Relaxed structures: Pnma YAlO3(001) on Pnma BaI2(100)

3 cells of YAlO3(001) on 2 of BaI2(100), with [100] along [010]; the film is strained by −0.4% and −3.1% in the plane and +1.3% along its normal. The learned potential PET-MAD placed the film on the substrate, for up to three pairs of terminations. DFT then relaxed up to 6 Å on each side of the interface, with the rest of the substrate held and the rest of the film rigid, and the same atoms of each slab alone.

The interface (42 Al, 20 Ba, 40 I, 126 O and 42 Y atoms), relaxed in r2SCAN+rVV10:
270
Lattice="5.2851 0 0 0 21.3923 0 0 0 53.76" pbc="T T F"
I 1.314 3.275 6.642
I 1.314 13.971 6.642
I 1.319 9.797 6.929
I 1.319 20.493 6.929
Ba 3.964 1.342 8.121
Ba 3.964 12.038 8.121
Ba 1.319 6.674 8.472
Ba 1.319 17.37 8.472
I 3.966 4.678 9.289
I 3.966 15.374 9.289
I 3.97 8.885 10.169
I 3.97 19.581 10.169
I 1.318 1.715 10.738
I 1.318 12.411 10.738
I 1.321 6.096 11.841
I 1.321 16.792 11.841
Ba 3.964 4.068 12.806
Ba 1.321 9.416 12.774
Ba 3.964 14.764 12.806
Ba 1.321 20.112 12.774
I 3.964 0.748 13.739
I 3.964 11.444 13.739
I 3.964 7.145 14.776
I 3.964 17.841 14.776
I 1.321 3.551 15.252
I 1.321 14.248 15.252
I 1.321 9.948 16.289
I 1.321 20.645 16.289
Ba 1.321 6.629 17.222
Ba 1.321 17.325 17.222
Ba 3.964 1.28 17.254
Ba 3.964 11.977 17.254
I 3.964 4.6 18.187
I 3.964 15.296 18.187
I 3.964 8.899 19.224
I 3.964 19.596 19.224
I 1.321 1.797 19.7
I 1.321 12.493 19.7
I 1.321 6.096 20.737
I 1.321 16.792 20.737
Ba 3.964 4.068 21.702
Ba 1.321 9.416 21.67
Ba 3.964 14.764 21.702
Ba 1.321 20.112 21.67
I 3.964 0.748 22.634
I 3.964 11.444 22.634
I 3.981 7.018 23.777
I 3.939 17.777 23.761
I 1.308 3.525 24.345
I 1.369 14.223 24.274
I 1.396 10.007 25.134
I 1.219 20.74 25.178
Ba 4.055 12.009 25.924
Ba 3.808 1.312 26.055
Ba 1.294 6.605 26.611
Ba 1.272 17.434 26.62
I 4.034 15.157 27.296
I 3.893 4.456 27.436
I 4.013 8.778 27.544
I 3.843 19.46 27.635
O 1.082 6.321 29.369
O 1.077 17.347 29.362
O 0.997 2.94 29.517
O 1.016 13.436 29.523
O 1.015 20.706 29.541
O 1.043 10.219 29.557
O 3.063 1.137 29.819
O 2.602 15.393 30.144
Y 0.216 15.379 30.2
Y 0.052 1.123 30.35
O 2.573 8.247 30.253
Y 0.247 8.281 30.27
Y 5.242 4.666 30.382
Y 5.255 18.989 30.406
Al 2.543 2.809 30.483
Al 2.545 6.478 30.536
Al 2.554 10.024 30.548
O 2.971 11.835 30.546
Y 5.238 11.821 30.501
Al 2.54 13.636 30.536
Al 2.544 17.153 30.532
Al 2.556 20.827 30.486
O 2.834 4.651 30.654
O 2.807 18.975 30.715
O 4.244 6.697 31.436
O 4.241 16.928 31.434
O 4.236 9.764 31.503
O 4.236 13.905 31.495
O 4.164 2.658 31.573
O 4.17 20.98 31.564
O 1.593 2.56 32.024
O 1.6 21.079 32.036
O 1.614 6.67 32.071
O 1.646 9.864 32.124
O 1.641 13.797 32.104
O 1.602 16.927 32.053
O 0.189 4.661 32.624
O 0.191 18.971 32.638
O 0.138 11.827 32.703
Y 2.973 8.243 32.988
Y 2.974 15.394 33.006
Y 2.957 1.125 33.083
Al 0.049 2.894 33.076
Y 2.471 4.652 33.083
Al 0.06 6.445 33.068
Al 0.049 10.034 33.093
Al 0.048 13.618 33.082
Al 0.061 17.182 33.063
Y 2.47 18.98 33.087
Al 0.053 20.745 33.081
Y 2.434 11.824 33.179
O 5.203 1.123 33.523
O 5.226 8.241 33.475
O 5.221 15.398 33.492
O 3.798 6.15 34.14
O 3.797 17.485 34.141
O 3.813 3.22 34.191
O 3.802 10.335 34.178
O 3.802 13.309 34.176
O 3.81 20.42 34.188
O 1.167 3.211 34.602
O 1.146 6.153 34.622
O 1.145 10.346 34.643
O 1.149 13.295 34.636
O 1.15 17.483 34.618
O 1.163 20.43 34.609
O 2.591 1.123 35.26
O 2.591 8.254 35.26
O 2.591 15.385 35.26
Y 0.323 1.123 35.743
Al 2.7 2.906 35.702
Y 5.077 4.689 35.66
Al 2.7 6.472 35.701
Y 0.323 8.254 35.743
Al 2.7 10.037 35.702
Y 5.077 11.82 35.66
Al 2.7 13.602 35.701
Y 0.323 15.385 35.743
Al 2.7 17.167 35.702
Y 5.077 18.951 35.66
Al 2.7 20.733 35.701
O 2.809 4.689 36.143
O 2.809 11.819 36.143
O 2.809 18.95 36.143
O 4.241 2.594 36.793
O 4.241 6.784 36.792
O 4.241 9.725 36.793
O 4.241 13.915 36.792
O 4.241 16.855 36.793
O 4.241 21.045 36.792
O 1.598 2.594 37.229
O 1.599 6.784 37.228
O 1.598 9.725 37.229
O 1.599 13.915 37.228
O 1.598 16.855 37.229
O 1.599 21.045 37.228
O 0.166 4.688 37.878
O 0.166 11.819 37.878
O 0.166 18.95 37.878
Y 2.965 1.123 38.278
Al 0.057 2.906 38.32
Al 0.057 6.472 38.32
Y 2.965 8.254 38.278
Al 0.057 10.036 38.32
Al 0.057 13.603 38.32
Y 2.965 15.385 38.278
Al 0.057 17.167 38.32
Al 0.057 20.733 38.32
Y 2.434 4.689 38.361
Y 2.434 11.82 38.361
Y 2.434 18.95 38.361
O 5.234 1.123 38.761
O 5.234 8.254 38.761
O 5.234 15.384 38.761
O 3.801 3.22 39.411
O 3.801 6.158 39.412
O 3.801 10.35 39.411
O 3.801 13.289 39.412
O 3.801 17.481 39.411
O 3.801 20.42 39.412
O 1.158 3.219 39.848
O 1.159 6.159 39.846
O 1.158 10.35 39.848
O 1.159 13.289 39.846
O 1.158 17.48 39.848
O 1.159 20.42 39.846
O 2.591 1.123 40.497
O 2.591 8.254 40.497
O 2.591 15.385 40.497
Al 2.7 2.906 40.939
Y 5.077 4.689 40.897
Al 2.7 6.472 40.938
Al 2.7 10.037 40.939
Y 5.077 11.82 40.897
Al 2.7 13.602 40.938
Al 2.7 17.167 40.939
Y 5.077 18.951 40.897
Al 2.7 20.733 40.938
Y 0.323 1.123 40.98
Y 0.323 8.254 40.98
Y 0.323 15.385 40.98
O 2.809 4.689 41.38
O 2.809 11.819 41.38
O 2.809 18.95 41.38
O 4.244 2.596 42.021
O 4.243 6.781 42.022
O 4.244 9.727 42.021
O 4.243 13.912 42.022
O 4.244 16.857 42.021
O 4.243 21.042 42.022
O 1.594 2.578 42.457
O 1.594 6.798 42.457
O 1.594 9.709 42.457
O 1.594 13.928 42.457
O 1.594 16.84 42.457
O 1.594 21.059 42.457
O 0.2 4.689 43.118
O 0.2 11.819 43.118
O 0.2 18.95 43.118
Y 2.922 1.123 43.562
Al 0.066 2.915 43.567
Y 2.447 4.689 43.58
Al 0.066 6.462 43.568
Y 2.922 8.254 43.562
Al 0.066 10.046 43.567
Y 2.447 11.82 43.58
Al 0.066 13.593 43.568
Y 2.922 15.385 43.562
Al 0.066 17.176 43.567
Y 2.447 18.951 43.58
Al 0.066 20.724 43.568
O 5.199 1.123 44.006
O 5.199 8.254 44.006
O 5.199 15.384 44.006
O 3.791 3.188 44.581
O 3.791 6.187 44.584
O 3.791 10.319 44.581
O 3.791 13.318 44.584
O 3.791 17.45 44.581
O 3.791 20.448 44.584
O 1.248 3.147 45.086
O 1.25 6.231 45.085
O 1.248 10.278 45.086
O 1.25 13.361 45.085
O 1.248 17.409 45.086
O 1.25 20.492 45.085
Y 0.237 1.127 46.199
O 2.546 1.125 46.16
Al 2.946 2.986 46.164
Al 2.947 6.393 46.164
Y 0.237 8.258 46.199
O 2.546 8.256 46.16
Al 2.946 10.117 46.164
Al 2.947 13.524 46.164
Y 0.237 15.389 46.199
O 2.546 15.387 46.16
Al 2.946 17.247 46.164
Al 2.947 20.655 46.164
Y 0.216 4.692 46.45
Y 0.216 11.822 46.45
Y 0.216 18.953 46.45
O 2.482 4.69 46.773
O 2.482 11.821 46.773
O 2.482 18.952 46.773
O 4.508 2.837 47.101
O 4.508 6.545 47.102
O 4.508 9.967 47.101
O 4.508 13.675 47.102
O 4.508 17.098 47.101
O 4.508 20.806 47.102

The strained slab of Pnma YAlO3(001) alone (42 Al, 126 O and 42 Y atoms), relaxed in r2SCAN+rVV10:
210
Lattice="5.2851 0 0 0 21.3923 0 0 0 30.72" pbc="T T F"
O 0.895 2.969 6.58
O 0.896 6.397 6.58
O 0.895 10.1 6.58
O 0.896 13.528 6.58
O 0.895 17.23 6.58
O 0.896 20.659 6.58
O 2.918 1.118 6.909
O 2.917 8.248 6.908
O 2.918 15.379 6.909
Y 5.181 1.118 7.216
Y 5.18 8.248 7.214
Y 5.181 15.379 7.216
Al 2.451 2.822 7.514
O 2.85 4.683 7.511
Y 5.159 4.683 7.468
Al 2.451 6.543 7.514
Al 2.451 9.953 7.514
O 2.85 11.814 7.512
Y 5.159 11.814 7.468
Al 2.451 13.674 7.513
Al 2.451 17.084 7.514
O 2.85 18.944 7.512
Y 5.159 18.945 7.468
Al 2.451 20.805 7.513
O 4.146 2.663 8.585
O 4.147 6.703 8.584
O 4.146 9.793 8.584
O 4.146 13.833 8.585
O 4.146 16.924 8.585
O 4.146 20.964 8.585
O 1.606 2.62 9.092
O 1.607 6.745 9.092
O 1.606 9.751 9.092
O 1.606 13.876 9.092
O 1.606 16.881 9.092
O 1.606 21.007 9.092
O 0.192 4.683 9.665
O 0.192 11.813 9.665
O 0.192 18.944 9.665
Y 2.951 1.117 10.097
Al 0.047 2.893 10.106
Y 2.471 4.683 10.124
Al 0.047 6.473 10.105
Y 2.951 8.248 10.097
Al 0.047 10.023 10.106
Y 2.472 11.813 10.122
Al 0.047 13.603 10.106
Y 2.951 15.379 10.098
Al 0.047 17.154 10.106
Y 2.472 18.944 10.123
Al 0.047 20.734 10.106
O 5.201 1.117 10.55
O 5.201 8.248 10.55
O 5.201 15.379 10.549
O 3.804 3.223 11.216
O 3.804 6.142 11.216
O 3.804 10.354 11.216
O 3.804 13.272 11.216
O 3.804 17.485 11.216
O 3.804 20.403 11.216
O 1.157 3.212 11.647
O 1.157 6.154 11.647
O 1.157 10.342 11.648
O 1.157 13.285 11.647
O 1.157 17.473 11.647
O 1.157 20.415 11.647
O 2.589 1.117 12.3
O 2.589 8.248 12.3
O 2.589 15.379 12.3
Al 2.697 2.9 12.742
Y 5.075 4.683 12.7
Al 2.697 6.465 12.741
Al 2.697 10.03 12.742
Y 5.075 11.814 12.7
Al 2.697 13.596 12.741
Al 2.697 17.161 12.742
Y 5.075 18.945 12.7
Al 2.697 20.727 12.741
Y 0.32 1.117 12.783
Y 0.32 8.248 12.783
Y 0.32 15.379 12.783
O 2.806 4.682 13.183
O 2.806 11.813 13.183
O 2.806 18.944 13.183
O 4.239 2.588 13.833
O 4.238 6.778 13.833
O 4.239 9.718 13.833
O 4.238 13.908 13.833
O 4.239 16.849 13.833
O 4.238 21.039 13.833
O 1.596 2.588 14.269
O 1.596 6.778 14.269
O 1.596 9.718 14.269
O 1.596 13.909 14.269
O 1.596 16.849 14.269
O 1.596 21.039 14.269
O 0.164 4.682 14.919
O 0.164 11.813 14.919
O 0.164 18.944 14.919
Y 2.963 1.117 15.319
Y 2.963 8.248 15.319
Y 2.963 15.379 15.319
Al 0.055 2.9 15.36
Y 2.432 4.683 15.401
Al 0.055 6.466 15.36
Al 0.055 10.03 15.36
Y 2.432 11.813 15.401
Al 0.055 13.597 15.36
Al 0.055 17.161 15.36
Y 2.432 18.944 15.401
Al 0.055 20.727 15.36
O 5.231 1.117 15.802
O 5.231 8.248 15.802
O 5.231 15.378 15.802
O 3.799 3.213 16.451
O 3.799 6.152 16.452
O 3.799 10.344 16.451
O 3.799 13.283 16.452
O 3.799 17.475 16.451
O 3.799 20.414 16.452
O 1.155 3.213 16.888
O 1.156 6.152 16.886
O 1.155 10.344 16.888
O 1.156 13.283 16.886
O 1.155 17.474 16.888
O 1.156 20.414 16.886
O 2.589 1.117 17.537
O 2.589 8.248 17.537
O 2.589 15.379 17.537
Y 5.075 4.683 17.938
Y 5.075 11.814 17.938
Y 5.075 18.945 17.938
Y 0.32 1.117 18.02
Al 2.697 2.9 17.979
Al 2.697 6.465 17.978
Y 0.32 8.248 18.02
Al 2.697 10.03 17.979
Al 2.697 13.596 17.978
Y 0.32 15.379 18.02
Al 2.697 17.161 17.979
Al 2.697 20.727 17.978
O 2.806 4.682 18.42
O 2.806 11.813 18.42
O 2.806 18.944 18.42
O 4.241 2.59 19.061
O 4.241 6.775 19.062
O 4.241 9.72 19.061
O 4.241 13.905 19.062
O 4.241 16.851 19.061
O 4.241 21.036 19.062
O 1.591 2.572 19.498
O 1.591 6.792 19.497
O 1.591 9.703 19.498
O 1.591 13.922 19.497
O 1.591 16.834 19.498
O 1.591 21.053 19.497
O 0.198 4.682 20.158
O 0.198 11.813 20.158
O 0.198 18.944 20.158
Y 2.92 1.117 20.602
Al 0.063 2.909 20.608
Y 2.444 4.683 20.62
Al 0.064 6.456 20.608
Y 2.92 8.248 20.602
Al 0.063 10.039 20.608
Y 2.444 11.814 20.62
Al 0.064 13.587 20.608
Y 2.92 15.379 20.602
Al 0.063 17.17 20.608
Y 2.444 18.945 20.62
Al 0.064 20.718 20.608
O 5.196 1.117 21.047
O 5.196 8.248 21.047
O 5.196 15.378 21.047
O 3.788 3.182 21.622
O 3.789 6.181 21.624
O 3.788 10.313 21.622
O 3.789 13.311 21.624
O 3.788 17.444 21.622
O 3.789 20.442 21.624
O 1.246 3.141 22.126
O 1.248 6.224 22.126
O 1.246 10.272 22.126
O 1.248 13.355 22.126
O 1.246 17.402 22.126
O 1.248 20.486 22.126
Y 0.234 1.121 23.239
O 2.543 1.119 23.2
Al 2.944 2.98 23.204
Al 2.944 6.387 23.205
O 2.543 8.25 23.2
Y 0.234 8.252 23.239
Al 2.944 10.111 23.204
Al 2.944 13.518 23.205
Y 0.234 15.383 23.239
O 2.543 15.381 23.2
Al 2.944 17.241 23.204
Al 2.944 20.649 23.205
Y 0.213 4.686 23.49
Y 0.213 11.816 23.49
Y 0.213 18.947 23.49
O 2.48 4.684 23.813
O 2.48 11.815 23.813
O 2.48 18.946 23.813
O 4.505 2.83 24.142
O 4.505 6.539 24.142
O 4.505 9.961 24.142
O 4.505 13.669 24.142
O 4.505 17.092 24.142
O 4.505 20.8 24.142

The interface (42 Al, 20 Ba, 40 I, 126 O and 42 Y atoms), relaxed in r2SCAN+rVV10:
270
Lattice="5.2851 0 0 0 21.3923 0 0 0 56" pbc="T T F"
I 3.967 7.319 7.106
I 3.967 18.015 7.106
I 1.327 10.52 8.008
I 1.327 21.216 8.008
Ba 1.323 7.028 9.185
Ba 1.323 17.724 9.185
Ba 3.968 1.18 9.616
Ba 3.968 11.876 9.616
I 3.965 4.558 10.059
I 3.965 15.254 10.059
I 3.965 8.873 11.293
I 3.965 19.569 11.293
I 1.325 1.843 11.901
I 1.325 12.539 11.901
I 1.321 6.096 12.782
I 1.321 16.792 12.782
Ba 3.964 4.068 13.747
Ba 1.321 9.416 13.715
Ba 3.964 14.764 13.747
Ba 1.321 20.112 13.715
I 3.964 0.748 14.68
I 3.964 11.444 14.68
I 3.964 7.145 15.717
I 3.964 17.841 15.717
I 1.321 3.551 16.193
I 1.321 14.248 16.193
I 1.321 9.948 17.23
I 1.321 20.645 17.23
Ba 3.964 1.28 18.195
Ba 1.321 6.629 18.163
Ba 3.964 11.977 18.195
Ba 1.321 17.325 18.163
I 3.964 4.6 19.128
I 3.964 15.296 19.128
I 3.964 8.899 20.165
I 3.964 19.596 20.165
I 1.321 1.797 20.641
I 1.321 12.493 20.641
I 1.321 6.096 21.678
I 1.321 16.792 21.678
Ba 3.964 4.068 22.643
Ba 1.321 9.416 22.611
Ba 3.964 14.764 22.643
Ba 1.321 20.112 22.611
I 3.964 0.748 23.576
I 3.964 11.444 23.576
I 3.986 7.241 24.423
I 3.946 17.907 24.475
I 1.338 3.545 25.001
I 1.303 14.212 25.06
I 1.31 9.924 26.288
I 1.352 20.599 26.347
Ba 1.374 6.563 26.759
Ba 1.272 17.21 26.793
Ba 4.049 1.686 27.049
Ba 3.921 12.279 27.179
I 4.032 5.109 28.17
I 3.907 15.681 28.232
I 1.421 2.227 29.019
I 1.269 12.579 29.24
O 3.708 6.336 31.349
O 3.726 10.021 31.309
O 3.758 13.458 31.347
O 3.698 17.181 31.347
O 3.692 20.563 31.317
O 3.745 2.898 31.362
O 0.482 8.165 31.664
O 0.433 15.339 31.669
O 0.354 1.005 31.783
Y 2.667 1.041 31.887
Y 2.698 15.303 31.925
Y 2.764 8.181 32.104
Y 2.687 4.6 32.228
Y 2.688 11.748 32.188
O 0.387 18.865 32.25
Al 5.271 2.745 32.31
O 0.379 4.615 32.298
Al 5.278 6.467 32.286
Al 5.273 9.872 32.286
Al 0.002 13.605 32.294
Al 5.259 17.018 32.289
Y 2.67 18.873 32.289
Al 5.236 20.701 32.295
O 0.326 11.724 32.407
O 1.703 2.574 33.317
O 1.691 13.771 33.312
O 1.687 16.843 33.348
O 1.707 20.884 33.343
O 1.653 6.621 33.375
O 1.644 9.718 33.369
O 4.392 6.684 33.847
O 4.366 9.606 33.824
O 4.449 2.571 33.899
O 4.432 13.817 33.87
O 4.427 16.829 33.871
O 4.432 20.866 33.885
O 2.995 4.605 34.43
O 3.008 11.734 34.406
O 2.981 18.857 34.472
Y 0.489 1.026 34.847
Al 2.866 2.812 34.871
Y 5.276 4.606 34.899
Al 2.844 6.389 34.882
Y 0.458 8.166 34.877
Al 2.845 9.95 34.876
Y 0.003 11.732 34.863
Al 2.868 13.524 34.863
Y 0.484 15.306 34.868
Al 2.855 17.066 34.876
Y 5.262 18.858 34.937
Al 2.857 20.654 34.878
O 2.738 1.037 35.314
O 2.71 8.167 35.321
O 2.729 15.296 35.318
O 1.328 3.139 35.974
O 1.327 6.06 35.993
O 1.326 10.278 35.985
O 1.327 13.192 35.967
O 1.329 17.394 35.993
O 1.328 20.329 35.987
O 3.96 3.137 36.427
O 3.967 6.076 36.411
O 3.967 10.257 36.403
O 3.961 13.201 36.417
O 3.967 17.389 36.423
O 3.964 20.332 36.428
O 0.113 1.036 37.069
O 0.113 8.166 37.069
O 0.113 15.297 37.069
Al 0.221 2.818 37.511
Y 2.598 4.601 37.469
Al 0.221 6.384 37.51
Al 0.221 9.949 37.511
Y 2.598 11.732 37.469
Al 0.221 13.514 37.51
Al 0.221 17.08 37.511
Y 2.598 18.863 37.469
Al 0.221 20.645 37.51
Y 3.129 1.036 37.552
Y 3.129 8.166 37.552
Y 3.129 15.297 37.552
O 0.33 4.601 37.952
O 0.33 11.732 37.952
O 0.33 18.862 37.952
O 1.762 2.506 38.602
O 1.762 6.696 38.601
O 1.762 9.637 38.602
O 1.762 13.827 38.601
O 1.762 16.767 38.602
O 1.762 20.957 38.601
O 4.405 2.506 39.038
O 4.405 6.696 39.037
O 4.405 9.637 39.038
O 4.405 13.827 39.037
O 4.405 16.767 39.038
O 4.405 20.958 39.037
O 2.972 4.601 39.687
O 2.972 11.731 39.687
O 2.972 18.862 39.687
Y 0.486 1.036 40.087
Al 2.863 2.818 40.129
Al 2.863 6.384 40.129
Y 0.486 8.166 40.087
Al 2.863 9.949 40.129
Al 2.863 13.515 40.129
Y 0.486 15.297 40.087
Al 2.863 17.079 40.129
Al 2.863 20.646 40.129
Y 5.241 4.601 40.17
Y 5.241 11.732 40.17
Y 5.241 18.863 40.17
O 2.755 1.035 40.57
O 2.755 8.166 40.57
O 2.755 15.297 40.57
O 1.322 3.132 41.22
O 1.322 6.071 41.221
O 1.322 10.262 41.22
O 1.322 13.201 41.221
O 1.322 17.393 41.22
O 1.322 20.332 41.221
O 3.964 3.131 41.657
O 3.965 6.071 41.655
O 3.964 10.262 41.657
O 3.965 13.202 41.655
O 3.964 17.393 41.657
O 3.965 20.332 41.655
O 0.113 1.036 42.306
O 0.113 8.166 42.306
O 0.113 15.297 42.306
Al 0.221 2.818 42.748
Y 2.598 4.601 42.706
Al 0.221 6.384 42.747
Al 0.221 9.949 42.748
Y 2.598 11.732 42.706
Al 0.221 13.514 42.747
Al 0.221 17.08 42.748
Y 2.598 18.863 42.706
Al 0.221 20.645 42.747
Y 3.129 1.036 42.789
Y 3.129 8.166 42.789
Y 3.129 15.297 42.789
O 0.33 4.601 43.189
O 0.33 11.732 43.189
O 0.33 18.862 43.189
O 1.765 2.508 43.83
O 1.764 6.693 43.831
O 1.765 9.639 43.83
O 1.764 13.824 43.831
O 1.765 16.77 43.83
O 1.764 20.955 43.831
O 4.4 2.49 44.266
O 4.4 6.71 44.266
O 4.4 9.621 44.266
O 4.4 13.841 44.266
O 4.4 16.752 44.266
O 4.4 20.971 44.266
O 3.006 4.601 44.927
O 3.006 11.731 44.927
O 3.006 18.862 44.927
Y 0.444 1.036 45.371
Al 2.872 2.827 45.376
Y 5.253 4.601 45.389
Al 2.872 6.375 45.377
Y 0.444 8.166 45.371
Al 2.872 9.958 45.376
Y 5.253 11.732 45.389
Al 2.872 13.505 45.377
Y 0.444 15.297 45.371
Al 2.872 17.088 45.376
Y 5.253 18.863 45.389
Al 2.872 20.636 45.377
O 2.72 1.035 45.815
O 2.72 8.166 45.815
O 2.72 15.297 45.815
O 1.312 3.101 46.39
O 1.312 6.099 46.392
O 1.312 10.231 46.39
O 1.312 13.23 46.392
O 1.312 17.362 46.39
O 1.312 20.36 46.392
O 4.054 3.059 46.895
O 4.056 6.143 46.894
O 4.054 10.19 46.895
O 4.056 13.274 46.894
O 4.054 17.321 46.895
O 4.056 20.404 46.894
O 0.067 1.037 47.969
Y 3.043 1.039 48.008
Al 0.467 2.898 47.973
Al 0.468 6.305 47.973
O 0.067 8.168 47.969
Y 3.043 8.17 48.008
Al 0.467 10.029 47.973
Al 0.468 13.436 47.973
O 0.067 15.299 47.969
Y 3.043 15.301 48.008
Al 0.467 17.16 47.973
Al 0.468 20.567 47.973
Y 3.022 4.604 48.259
Y 3.022 11.735 48.259
Y 3.022 18.865 48.259
O 0.003 4.603 48.582
O 0.003 11.733 48.582
O 0.003 18.864 48.582
O 2.029 2.749 48.91
O 2.029 6.457 48.911
O 2.029 9.88 48.91
O 2.029 13.588 48.911
O 2.029 17.01 48.91
O 2.029 20.718 48.911
